Relaxed structures from a DFT study of these cases:
- methoxo(methyl)bis(methylcyclopentadienyl)hafnium adsorbed on a full inhibitor layer of (dimethylamino)trimethylsilane (bound by SiMe3(NMe2) → SiC5H14N* + ½ H2; 1.9 per nm²) on bare Ru(0001)
- the reaction Hf(MeCp)2Me(OMe) → C14H19HfO* + H* (by C-H scission; Hf(MeCp)2Me(OMe) = methoxo(methyl)bis(methylcyclopentadienyl)hafnium) at a full inhibitor layer of (dimethylamino)trimethylsilane (bound by SiMe3(NMe2) → SiC5H14N* + ½ H2; 1.9 per nm²) on bare Ru(0001)
- the reaction Hf(MeCp)2Me(OMe) → Hf(MeCp)2(OMe)* + Me* (Hf(MeCp)2Me(OMe) = methoxo(methyl)bis(methylcyclopentadienyl)hafnium) at a full inhibitor layer of (dimethylamino)trimethylsilane (bound by SiMe3(NMe2) → SiC5H14N* + ½ H2; 1.9 per nm²) on bare Ru(0001)
- the reaction [C5H14NSi]* + Hf(MeCp)2Me(OMe) → Me* + [C5H14NSi]Hf(MeCp)2(OMe)* (Hf(MeCp)2Me(OMe) = methoxo(methyl)bis(methylcyclopentadienyl)hafnium) at a full inhibitor layer of (dimethylamino)trimethylsilane (bound by SiMe3(NMe2) → SiC5H14N* + ½ H2; 1.9 per nm²) on bare Ru(0001)
- methoxo(methyl)bis(methylcyclopentadienyl)hafnium adsorbed on a full inhibitor layer of (dimethylamino)trimethylsilane (bound by SiMe3(NMe2) → SiC5H14N* + ½ H2; 1.9 per nm²), less one molecule per cell, on bare Ru(0001)
- the reaction Hf(MeCp)2Me(OMe) → C14H19HfO* + H* (by C-H scission; Hf(MeCp)2Me(OMe) = methoxo(methyl)bis(methylcyclopentadienyl)hafnium) at a full inhibitor layer of (dimethylamino)trimethylsilane (bound by SiMe3(NMe2) → SiC5H14N* + ½ H2; 1.9 per nm²), less one molecule per cell, on bare Ru(0001)

They can include metastable forms and reference structures, such as a clean host or a free molecule. Learned potentials proposed many of the starting structures, and made any amorphous part.

A slab (C29H62HfN3ORu100Si3), relaxed in r2SCAN+rVV10 with the first 50 atoms held:
199
Lattice="13.485 0 0 -6.7425 11.6784 0 0 0 30" pbc="T T F"
Ru 0 1.557 6
Ru 2.697 1.557 6
Ru 5.394 1.557 6
Ru 8.091 1.557 6
Ru 10.788 1.557 6
Ru -1.349 3.893 6
Ru 1.348 3.893 6
Ru 4.045 3.893 6
Ru 6.742 3.893 6
Ru 9.439 3.893 6
Ru -2.697 6.229 6
Ru 0 6.229 6
Ru 2.697 6.229 6
Ru 5.394 6.229 6
Ru 8.091 6.229 6
Ru -4.046 8.564 6
Ru -1.349 8.564 6
Ru 1.348 8.564 6
Ru 4.045 8.564 6
Ru 6.742 8.564 6
Ru -5.394 10.9 6
Ru -2.697 10.9 6
Ru 0 10.9 6
Ru 2.697 10.9 6
Ru 5.394 10.9 6
Ru 1.348 0.779 8.126
Ru 4.045 0.779 8.126
Ru 6.742 0.779 8.126
Ru 9.439 0.779 8.126
Ru 12.136 0.779 8.126
Ru 0 3.114 8.126
Ru 2.697 3.114 8.126
Ru 5.394 3.114 8.126
Ru 8.091 3.114 8.126
Ru 10.788 3.114 8.126
Ru -1.349 5.45 8.126
Ru 1.348 5.45 8.126
Ru 4.045 5.45 8.126
Ru 6.742 5.45 8.126
Ru 9.439 5.45 8.126
Ru -2.697 7.786 8.126
Ru 0 7.786 8.126
Ru 2.697 7.786 8.126
Ru 5.394 7.786 8.126
Ru 8.091 7.786 8.126
Ru -4.046 10.121 8.126
Ru -1.349 10.121 8.126
Ru 1.348 10.121 8.126
Ru 4.045 10.121 8.126
Ru 6.742 10.121 8.126
Ru -0.008 1.557 10.25
Ru 5.396 1.555 10.23
Ru -1.349 3.891 10.242
Ru 2.701 6.229 10.243
Ru 5.394 6.229 10.248
Ru -4.06 8.551 10.241
Ru 4.043 8.564 10.245
Ru 6.741 8.56 10.241
Ru -5.407 10.899 10.24
Ru 2.692 10.894 10.243
Ru 10.794 1.545 10.256
Ru 2.711 1.578 10.266
Ru 8.087 1.559 10.254
Ru 1.357 3.893 10.253
Ru 4.044 3.889 10.254
Ru 6.74 3.899 10.252
Ru 9.443 3.895 10.25
Ru -2.703 6.222 10.259
Ru 0 6.233 10.256
Ru 8.096 6.222 10.259
Ru -1.343 8.566 10.261
Ru 1.344 8.57 10.255
Ru -2.679 10.907 10.266
Ru 0.004 10.887 10.258
Ru 5.396 10.904 10.251
Ru 1.368 0.781 12.292
Ru 3.984 0.795 12.347
Ru 6.732 0.806 12.275
Ru 9.432 0.797 12.273
Ru -0.019 3.14 12.278
Ru 5.428 3.106 12.294
Ru 8.066 3.091 12.282
Ru 10.798 3.091 12.273
Ru -1.314 5.443 12.282
Ru 6.713 5.443 12.298
Ru 1.332 5.483 12.281
Ru 4.062 5.482 12.288
Ru -2.721 7.789 12.307
Ru 0.014 7.757 12.301
Ru 2.719 7.761 12.286
Ru 5.399 7.796 12.288
Ru -4.055 10.109 12.265
Ru 4.079 10.092 12.278
Ru 6.721 10.096 12.292
Ru 12.14 0.775 12.379
Ru 2.698 3.192 12.402
Ru 9.465 5.377 12.393
Ru 8.114 7.781 12.354
Ru -1.332 10.122 12.372
Ru 1.378 10.123 12.399
C 2.825 0.55 14.171
H 1.702 0.759 14.234
H -3.111 7.879 14.241
C -4.244 8.039 14.17
H 9.355 0.44 14.529
C 12.163 0.833 14.516
C -1.374 10.238 14.521
H 6.554 5.49 14.586
H -4.397 9.02 14.646
H -3.813 11.235 14.629
N 2.608 3.396 14.746
H -1.945 4.381 14.747
N 9.596 5.202 14.718
H 0.344 7.196 14.744
H 3.669 9.963 14.687
N 1.581 10.269 14.691
H 7.607 0.587 14.823
H 5.748 2.679 14.757
H 7.996 3.806 14.848
H 0.738 4.372 14.772
H -1.992 6.145 14.85
H -1.494 11.299 14.765
H -0.318 0.615 14.889
H 11.87 1.824 14.881
H 0.636 2.608 14.865
H 9.618 3.103 14.889
H 4.314 4.652 14.877
H 2.758 5.495 14.876
H 2.716 8.489 14.885
H -2.272 9.737 14.903
H 11.488 0.097 14.972
C 8.497 0.003 15.072
C 1.206 3.479 15.203
C 9.01 3.948 15.232
C 3.287 4.609 15.245
C -2.487 5.231 15.182
C 2.769 9.545 15.161
Si 3.408 1.887 15.328
Si 8.682 6.658 15.28
C 6.891 6.151 15.402
H 6.233 7.02 15.385
Si 0.064 9.62 15.454
C 5.219 2.253 15.618
H 5.619 9.324 15.641
C 0.216 7.771 15.671
H 5.737 1.33 15.89
H 8.714 0.097 16.148
H -0.699 7.419 16.157
H 1.149 3.547 16.299
H 8.988 3.944 16.334
H 3.292 4.636 16.346
H -2.429 5.161 16.278
H 6.736 5.602 16.338
H 1.052 7.523 16.334
H 2.887 9.644 16.256
H -5.97 11.073 16.316
H 5.311 2.942 16.465
C 6.032 9.444 16.637
H 10.423 1.744 16.837
H -0.397 1.795 16.924
C 9.213 7.049 17.043
C 7.066 10.354 16.985
H 1.727 1.253 17.111
C 2.787 1.504 17.072
H -3.246 7.422 17.096
H 3.946 7.65 17.144
C 0.04 10.295 17.22
H -0.243 11.35 17.258
H 3.344 0.637 17.443
H 8.558 7.835 17.432
H 5.243 6.575 17.644
C 11.024 1.575 17.718
H 9.126 6.189 17.714
H 1.002 10.189 17.727
C 12.443 1.636 17.773
H 2.967 2.33 17.767
C 5.737 8.651 17.783
H -0.701 9.738 17.802
C 4.757 7.528 17.865
C 7.379 10.168 18.346
Hf 5.014 10.97 18.295
H 8.503 0.737 18.696
C 6.549 9.128 18.847
H 4.321 7.455 18.861
H -5.368 10.719 18.908
C 10.539 1.34 19.034
O 3.451 10.091 18.989
C -0.644 1.394 19.101
H 2.086 8.556 19.055
C 9.106 1.258 19.443
H 0.373 1.356 19.461
H 8.684 2.259 19.569
C 2.523 9.33 19.696
C 11.669 1.188 19.879
H 6.561 8.736 19.854
H 1.707 9.958 20.072
H 8.997 0.729 20.39
H 2.999 8.837 20.551
H 11.636 0.991 20.941

A slab (C29H62HfN3ORu100Si3), relaxed in r2SCAN+rVV10 with the first 50 atoms held:
199
Lattice="13.485 0 0 -6.7425 11.6784 0 0 0 30" pbc="T T F"
Ru 0 1.557 6
Ru 2.697 1.557 6
Ru 5.394 1.557 6
Ru 8.091 1.557 6
Ru 10.788 1.557 6
Ru -1.349 3.893 6
Ru 1.348 3.893 6
Ru 4.045 3.893 6
Ru 6.742 3.893 6
Ru 9.439 3.893 6
Ru -2.697 6.229 6
Ru 0 6.229 6
Ru 2.697 6.229 6
Ru 5.394 6.229 6
Ru 8.091 6.229 6
Ru -4.046 8.564 6
Ru -1.349 8.564 6
Ru 1.348 8.564 6
Ru 4.045 8.564 6
Ru 6.742 8.564 6
Ru -5.394 10.9 6
Ru -2.697 10.9 6
Ru 0 10.9 6
Ru 2.697 10.9 6
Ru 5.394 10.9 6
Ru 1.348 0.779 8.126
Ru 4.045 0.779 8.126
Ru 6.742 0.779 8.126
Ru 9.439 0.779 8.126
Ru 12.136 0.779 8.126
Ru 0 3.114 8.126
Ru 2.697 3.114 8.126
Ru 5.394 3.114 8.126
Ru 8.091 3.114 8.126
Ru 10.788 3.114 8.126
Ru -1.349 5.45 8.126
Ru 1.348 5.45 8.126
Ru 4.045 5.45 8.126
Ru 6.742 5.45 8.126
Ru 9.439 5.45 8.126
Ru -2.697 7.786 8.126
Ru 0 7.786 8.126
Ru 2.697 7.786 8.126
Ru 5.394 7.786 8.126
Ru 8.091 7.786 8.126
Ru -4.046 10.121 8.126
Ru -1.349 10.121 8.126
Ru 1.348 10.121 8.126
Ru 4.045 10.121 8.126
Ru 6.742 10.121 8.126
Ru 5.397 1.557 10.23
Ru 10.789 1.555 10.234
Ru -1.35 3.891 10.247
Ru -0.001 6.232 10.246
Ru 2.694 6.229 10.238
Ru 5.391 6.227 10.248
Ru 8.089 6.215 10.244
Ru -1.343 8.56 10.214
Ru 4.039 8.567 10.246
Ru -5.4 10.897 10.235
Ru 0.002 1.554 10.256
Ru 2.708 1.571 10.266
Ru 8.093 1.559 10.26
Ru 1.358 3.89 10.255
Ru 4.042 3.884 10.254
Ru 6.738 3.898 10.253
Ru 9.447 3.9 10.269
Ru -2.708 6.221 10.259
Ru -4.053 8.547 10.252
Ru 1.35 8.566 10.256
Ru 6.746 8.554 10.252
Ru -2.697 10.924 10.259
Ru 0.011 10.902 10.252
Ru 2.691 10.904 10.263
Ru 5.398 10.896 10.262
Ru 1.362 0.763 12.316
Ru 6.732 0.799 12.286
Ru 9.451 0.805 12.328
Ru 12.14 0.763 12.342
Ru 0.005 3.144 12.28
Ru 5.425 3.102 12.291
Ru 8.052 3.11 12.286
Ru 10.816 3.095 12.332
Ru -1.328 5.417 12.282
Ru 6.702 5.439 12.29
Ru 1.318 5.485 12.277
Ru 4.047 5.476 12.284
Ru -2.658 7.785 12.288
Ru -0.018 7.794 12.344
Ru 2.718 7.762 12.291
Ru 5.362 7.804 12.289
Ru 8.096 7.807 12.329
Ru -4.052 10.095 12.264
Ru -1.345 10.126 12.28
Ru 4.063 10.085 12.287
Ru 6.701 10.11 12.292
Ru 4.001 0.781 12.362
Ru 2.699 3.17 12.397
Ru 9.42 5.443 12.405
Ru 1.369 10.115 12.397
C 10.876 1.527 14.008
C -1.194 8.661 13.979
H -1.51 9.787 14.108
C 2.849 0.436 14.169
H 1.704 0.584 14.229
H 11.762 0.939 14.381
H -2.101 8.138 14.37
C 8.393 8.422 14.356
H 9.986 1.045 14.46
H 10.974 2.535 14.46
H 6.165 5.701 14.614
H -4.154 8.948 14.596
H -3.768 11.116 14.617
N 2.667 3.305 14.73
H 0.852 4.384 14.717
H 3.073 5.377 14.723
H 7.573 9.055 14.729
H 8.129 0.472 14.83
H 7.672 4.068 14.805
N 9.287 5.455 14.768
N 1.258 10.039 14.771
H 5.824 2.216 14.94
H 0.662 2.635 14.871
H 4.493 4.348 14.917
H -2.222 4.708 14.873
H -0.245 11.512 14.887
H 9.275 3.354 14.957
H 1.703 6.856 15.001
H 3.003 8.861 15.006
H 3.278 10.601 14.992
H -2.356 6.44 15.15
C 1.275 3.488 15.185
C 3.449 4.464 15.199
C 0.772 11.348 15.246
C 8.659 4.203 15.251
C -2.836 5.483 15.345
Si 0.109 8.735 15.297
C 2.597 9.817 15.342
Si 3.369 1.763 15.356
Si 8.277 6.867 15.35
C 6.513 6.267 15.49
H 5.846 7.131 15.566
H 5.216 9.489 15.732
C 5.169 2.004 15.79
C 1.001 7.175 15.772
H 0.258 6.379 15.886
H -6.412 11.353 16.106
H 5.522 1.091 16.277
H 1.22 3.599 16.278
H 8.568 4.201 16.349
H 3.374 4.586 16.292
H 0.792 11.411 16.344
H -0.989 2.001 16.381
H -2.861 5.309 16.429
H 6.373 5.635 16.372
H 2.571 9.848 16.445
H 5.26 2.81 16.525
H 9.832 1.803 16.647
H 1.522 7.29 16.728
C 5.688 9.713 16.681
H -1.456 10.117 16.708
C -0.746 9.303 16.881
C 6.704 10.687 16.873
H 1.515 1.324 17.014
C 2.598 1.446 17.051
C 8.843 7.226 17.112
H -3.642 7.665 17.148
C 11.961 1.93 17.316
H -1.312 8.455 17.28
H 3.767 7.848 17.438
H 3.021 0.522 17.456
C 10.551 1.803 17.453
H 8.152 7.962 17.535
H -0.049 9.62 17.66
H 2.826 2.251 17.757
H 8.834 6.347 17.764
C 5.507 9.012 17.907
H 5.14 6.91 18.011
C 4.599 7.852 18.144
C 7.118 10.631 18.218
Hf 4.727 11.341 18.266
C -0.959 1.913 18.603
H 8.178 1.17 18.744
H -5.623 11.259 18.681
C 10.24 1.742 18.837
H 0.095 1.966 18.834
H 1.833 8.922 18.895
C 6.367 9.611 18.866
O 3.157 10.491 18.973
H 4.192 7.864 19.156
C 8.871 1.668 19.425
C 11.472 1.764 19.549
C 2.109 9.77 19.533
H 8.48 2.67 19.621
H 1.223 10.403 19.662
H 6.474 9.303 19.897
H 8.872 1.119 20.368
H 2.393 9.376 20.515
H 11.58 1.75 20.624

A slab (C15H42N3Ru100Si3), relaxed in r2SCAN+rVV10 with the first 50 atoms held:
163
Lattice="13.485 0 0 -6.7425 11.6784 0 0 0 25" pbc="T T F"
Ru 0 1.557 6
Ru 2.697 1.557 6
Ru 5.394 1.557 6
Ru 8.091 1.557 6
Ru 10.788 1.557 6
Ru -1.349 3.893 6
Ru 1.348 3.893 6
Ru 4.045 3.893 6
Ru 6.742 3.893 6
Ru 9.439 3.893 6
Ru -2.697 6.229 6
Ru 0 6.229 6
Ru 2.697 6.229 6
Ru 5.394 6.229 6
Ru 8.091 6.229 6
Ru -4.046 8.564 6
Ru -1.349 8.564 6
Ru 1.348 8.564 6
Ru 4.045 8.564 6
Ru 6.742 8.564 6
Ru -5.394 10.9 6
Ru -2.697 10.9 6
Ru 0 10.9 6
Ru 2.697 10.9 6
Ru 5.394 10.9 6
Ru 1.348 0.779 8.126
Ru 4.045 0.779 8.126
Ru 6.742 0.779 8.126
Ru 9.439 0.779 8.126
Ru 12.136 0.779 8.126
Ru 0 3.114 8.126
Ru 2.697 3.114 8.126
Ru 5.394 3.114 8.126
Ru 8.091 3.114 8.126
Ru 10.788 3.114 8.126
Ru -1.349 5.45 8.126
Ru 1.348 5.45 8.126
Ru 4.045 5.45 8.126
Ru 6.742 5.45 8.126
Ru 9.439 5.45 8.126
Ru -2.697 7.786 8.126
Ru 0 7.786 8.126
Ru 2.697 7.786 8.126
Ru 5.394 7.786 8.126
Ru 8.091 7.786 8.126
Ru -4.046 10.121 8.126
Ru -1.349 10.121 8.126
Ru 1.348 10.121 8.126
Ru 4.045 10.121 8.126
Ru 6.742 10.121 8.126
Ru -0.008 1.561 10.244
Ru 5.397 1.559 10.229
Ru 0.003 6.229 10.25
Ru 2.695 6.224 10.244
Ru -1.339 8.56 10.226
Ru 4.042 8.563 10.246
Ru -5.405 10.893 10.235
Ru 2.705 1.574 10.254
Ru 8.092 1.558 10.253
Ru 10.785 1.554 10.261
Ru -1.351 3.89 10.252
Ru 1.358 3.889 10.258
Ru 4.041 3.882 10.257
Ru 6.739 3.897 10.257
Ru 9.443 3.9 10.257
Ru -2.707 6.224 10.265
Ru 5.393 6.225 10.252
Ru 8.092 6.22 10.261
Ru -4.053 8.548 10.262
Ru 1.351 8.564 10.252
Ru 6.748 8.555 10.25
Ru -2.692 10.924 10.254
Ru 0.016 10.901 10.252
Ru 2.694 10.901 10.25
Ru 5.397 10.9 10.26
Ru 1.338 0.753 12.298
Ru 3.995 0.773 12.346
Ru 6.727 0.804 12.285
Ru 9.449 0.798 12.291
Ru 12.127 0.78 12.305
Ru -0.031 3.121 12.29
Ru 5.421 3.097 12.292
Ru 8.077 3.085 12.289
Ru 10.807 3.085 12.295
Ru -1.326 5.425 12.287
Ru 6.699 5.438 12.304
Ru 1.333 5.477 12.285
Ru 4.042 5.467 12.293
Ru 2.724 7.748 12.287
Ru -2.66 7.799 12.293
Ru 5.37 7.791 12.288
Ru -4.042 10.128 12.269
Ru -1.332 10.127 12.287
Ru 4.078 10.128 12.29
Ru 6.699 10.11 12.293
Ru 2.696 3.15 12.404
Ru 9.443 5.418 12.404
Ru -0.019 7.803 12.353
Ru 8.1 7.796 12.358
Ru 1.404 10.114 12.39
C -1.076 8.741 14.039
C 2.755 0.265 14.059
H -1.365 9.872 14.145
H 1.605 0.429 14.158
C 8.36 8.131 14.464
H -1.971 8.245 14.468
H -3.882 10.926 14.494
H 6.321 5.213 14.564
N 2.616 3.138 14.733
H 8.09 3.653 14.741
H 0.865 4.316 14.747
H -1.965 4.829 14.729
N 9.455 5.289 14.726
H -4.2 8.671 14.711
N 1.491 10.038 14.721
H 6.942 0.032 14.834
H 8.665 0.422 14.829
H 0.565 2.573 14.829
H 7.53 8.75 14.838
H 3.559 10.451 14.838
H 9.804 3.209 14.864
H 3.095 5.19 14.856
H 1.742 6.819 14.909
H 3.159 8.726 14.878
H 5.681 2.057 15.022
H 4.48 4.105 14.986
H -2.342 6.526 15.075
C 1.224 3.376 15.178
C 9.052 3.94 15.181
C -2.663 5.502 15.248
C 2.844 9.711 15.222
C 1.175 11.395 15.211
Si 3.238 1.54 15.328
C 3.441 4.239 15.273
Si 0.289 8.8 15.301
Si 8.306 6.546 15.39
C 6.606 5.782 15.465
H 5.856 6.571 15.574
C 1.115 7.187 15.723
C 5.027 1.7 15.822
H 0.33 6.442 15.889
H 5.38 0.712 16.126
H 1.163 3.441 16.272
H 8.967 3.901 16.278
H 6.518 5.094 16.312
H -2.617 5.29 16.324
H 2.874 9.744 16.323
H 1.176 11.439 16.309
H 3.366 4.291 16.371
H 1.708 7.266 16.639
H 5.121 2.359 16.69
H 1.275 0.935 16.779
H -1.063 10.294 16.821
C 2.342 1.115 16.927
C -0.444 9.401 16.928
C 8.819 6.834 17.183
H 2.777 0.193 17.326
H -3.722 7.378 17.266
H -1.087 8.604 17.318
H 2.457 1.885 17.695
H 8.049 7.449 17.659
H 0.314 9.602 17.689
H 8.905 5.913 17.767

A slab (C29H62HfN3ORu100Si3, net moment 1 μB), relaxed in r2SCAN+rVV10 with the first 50 atoms held:
199
Lattice="13.485 0 0 -6.7425 11.6784 0 0 0 30" pbc="T T F"
Ru 0 1.557 6
Ru 2.697 1.557 6
Ru 5.394 1.557 6
Ru 8.091 1.557 6
Ru 10.788 1.557 6
Ru -1.349 3.893 6
Ru 1.348 3.893 6
Ru 4.045 3.893 6
Ru 6.742 3.893 6
Ru 9.439 3.893 6
Ru -2.697 6.229 6
Ru 0 6.229 6
Ru 2.697 6.229 6
Ru 5.394 6.229 6
Ru 8.091 6.229 6
Ru -4.046 8.564 6
Ru -1.349 8.564 6
Ru 1.348 8.564 6
Ru 4.045 8.564 6
Ru 6.742 8.564 6
Ru -5.394 10.9 6
Ru -2.697 10.9 6
Ru 0 10.9 6
Ru 2.697 10.9 6
Ru 5.394 10.9 6
Ru 1.348 0.779 8.126
Ru 4.045 0.779 8.126
Ru 6.742 0.779 8.126
Ru 9.439 0.779 8.126
Ru 12.136 0.779 8.126
Ru 0 3.114 8.126
Ru 2.697 3.114 8.126
Ru 5.394 3.114 8.126
Ru 8.091 3.114 8.126
Ru 10.788 3.114 8.126
Ru -1.349 5.45 8.126
Ru 1.348 5.45 8.126
Ru 4.045 5.45 8.126
Ru 6.742 5.45 8.126
Ru 9.439 5.45 8.126
Ru -2.697 7.786 8.126
Ru 0 7.786 8.126
Ru 2.697 7.786 8.126
Ru 5.394 7.786 8.126
Ru 8.091 7.786 8.126
Ru -4.046 10.121 8.126
Ru -1.349 10.121 8.126
Ru 1.348 10.121 8.126
Ru 4.045 10.121 8.126
Ru 6.742 10.121 8.126
Ru 5.397 1.558 10.231
Ru 10.79 1.554 10.236
Ru -1.35 3.891 10.247
Ru -0.001 6.232 10.246
Ru 2.694 6.228 10.239
Ru 5.391 6.227 10.249
Ru 8.089 6.215 10.244
Ru -1.343 8.56 10.214
Ru 4.039 8.567 10.246
Ru -5.4 10.897 10.235
Ru 0.002 1.554 10.256
Ru 2.708 1.571 10.265
Ru 8.094 1.559 10.261
Ru 1.359 3.89 10.254
Ru 4.043 3.883 10.255
Ru 6.738 3.898 10.254
Ru 9.447 3.9 10.269
Ru -2.708 6.221 10.259
Ru -4.053 8.547 10.251
Ru 1.35 8.566 10.255
Ru 6.746 8.554 10.253
Ru -2.697 10.925 10.259
Ru 0.011 10.901 10.251
Ru 2.691 10.904 10.263
Ru 5.398 10.896 10.263
Ru 1.363 0.762 12.316
Ru 6.732 0.798 12.286
Ru 9.452 0.805 12.328
Ru 12.141 0.764 12.342
Ru 0.006 3.144 12.28
Ru 5.425 3.101 12.291
Ru 8.053 3.11 12.286
Ru 10.816 3.094 12.332
Ru -1.33 5.417 12.283
Ru 6.702 5.44 12.292
Ru 1.318 5.485 12.277
Ru 4.046 5.475 12.284
Ru -2.658 7.785 12.288
Ru -0.018 7.794 12.343
Ru 2.718 7.761 12.29
Ru 5.362 7.804 12.289
Ru 8.096 7.806 12.327
Ru -4.051 10.095 12.265
Ru -1.345 10.126 12.28
Ru 4.062 10.085 12.288
Ru 6.702 10.109 12.294
Ru 4 0.781 12.36
Ru 2.699 3.168 12.398
Ru 9.42 5.443 12.405
Ru 1.37 10.113 12.397
C 10.881 1.531 14.009
C -1.195 8.66 13.975
H -1.509 9.786 14.106
C 2.846 0.433 14.165
H 1.701 0.581 14.229
H 11.768 0.946 14.384
H -2.101 8.139 14.369
C 8.386 8.421 14.352
H 9.996 1.051 14.469
H 10.982 2.54 14.46
H 6.165 5.691 14.598
H -4.161 8.946 14.596
H -3.772 11.113 14.615
N 2.66 3.3 14.723
H 0.843 4.376 14.711
H 3.059 5.373 14.722
H 7.566 9.052 14.731
H 8.14 0.468 14.825
H 7.68 4.058 14.794
N 9.286 5.455 14.759
N 1.259 10.035 14.759
H 5.817 2.218 14.931
H 0.656 2.624 14.861
H 4.483 4.348 14.918
H -2.217 4.721 14.864
H -0.238 11.515 14.878
H 9.288 3.355 14.964
H 1.703 6.858 15.001
H 3.001 8.853 14.994
H 3.28 10.594 14.995
C 1.266 3.479 15.177
C 8.663 4.202 15.246
C 3.438 4.461 15.197
H -2.365 6.452 15.151
C 0.779 11.346 15.237
C -2.837 5.489 15.338
Si 8.27 6.865 15.348
Si 0.108 8.736 15.296
C 2.598 9.808 15.335
Si 3.364 1.759 15.359
C 6.508 6.26 15.475
H 5.839 7.121 15.552
C 5.165 2.003 15.784
C 0.997 7.174 15.769
H 5.223 9.484 15.763
H 0.255 6.377 15.878
H -6.396 11.338 16.147
H 5.523 1.092 16.269
H 1.208 3.585 16.269
H 8.564 4.206 16.343
H 3.359 4.58 16.289
H 0.798 11.407 16.334
H -0.977 1.985 16.411
H -2.863 5.308 16.421
H 6.367 5.626 16.356
H 2.569 9.835 16.436
H 5.258 2.809 16.519
H 9.843 1.777 16.673
H 1.515 7.287 16.727
C 5.704 9.694 16.71
H -1.455 10.125 16.698
C -0.749 9.309 16.874
C 6.725 10.661 16.907
H 1.512 1.316 17.02
C 2.595 1.442 17.05
C 8.833 7.223 17.108
H -3.653 7.665 17.146
C 11.969 1.924 17.345
H -1.318 8.463 17.273
H 3.782 7.832 17.439
H 3.023 0.521 17.458
C 10.56 1.792 17.48
H 8.139 7.955 17.531
H -0.053 9.623 17.655
H 2.823 2.249 17.754
H 8.826 6.342 17.757
C 5.522 8.986 17.929
H 5.138 6.884 18.04
C 4.604 7.831 18.158
C 7.142 10.591 18.25
Hf 4.741 11.325 18.313
C -0.954 1.919 18.634
H -5.597 11.212 18.721
H 8.187 1.164 18.762
C 10.248 1.74 18.862
H 0.098 1.977 18.869
H 1.82 8.903 18.895
C 6.39 9.568 18.889
O 3.148 10.469 18.979
H 4.179 7.852 19.162
C 8.877 1.66 19.447
C 2.091 9.758 19.528
C 11.476 1.778 19.576
H 1.203 10.392 19.639
H 8.481 2.659 19.652
H 6.494 9.255 19.918
H 8.877 1.103 20.385
H 2.354 9.37 20.519
H 11.581 1.769 20.651
